Relaxed crystal structures

CsMoF6 (P-1), relaxed in r2SCAN+U:
{"group": "P-1", "cell": {"a": 5.174, "b": 5.279, "c": 5.352, "alpha": 96.88, "beta": 95.92, "gamma": 96.66}, "sites": [["Cs", "1a", 0, 0, 0], ["Mo", "1h", 0.5, 0.5, 0.5], ["F", "2i", 0.1981, 0.5871, 0.3199], ["F", "2i", 0.3152, 0.198, 0.58], ["F", "2i", 0.4266, 0.6912, 0.8052]]}

KMoF6 (Immm), relaxed in r2SCAN+U:
{"group": "Immm", "cell": {"a": 6.267, "b": 6.567, "c": 9.041}, "sites": [["K", "2a", 0, 0, 0], ["Mo", "2c", 0.5, 0.5, 0], ["F", "4i", 0, 0, 0.289], ["F", "8n", 0.2931, 0.2926, 0]]}

CaMoF6 (P-1), relaxed in r2SCAN+U:
{"group": "P-1", "cell": {"a": 5.63, "b": 5.898, "c": 5.688, "alpha": 61.56, "beta": 60.41, "gamma": 61.29}, "sites": [["Ca", "1a", 0, 0, 0], ["Mo", "1h", 0.5, 0.5, 0.5], ["F", "2i", 0.2597, 0.2791, 0.6446], ["F", "2i", 0.1854, 0.7404, 0.7181], ["F", "2i", 0.3592, 0.7367, 0.1693]]}

CaMoF6 (P42/nnm), relaxed in r2SCAN+U:
{"group": "P4_2/nnm", "origin": 2, "cell": {"a": 8.358, "c": 8.309}, "sites": [["Ca", "4e", 0, 0, 0.5], ["Mo", "4f", 0, 0, 0], ["F", "8m", 0.0306, 0.9694, 0.2373], ["F", "16n", 0.0021, 0.2304, 0.0313]]}
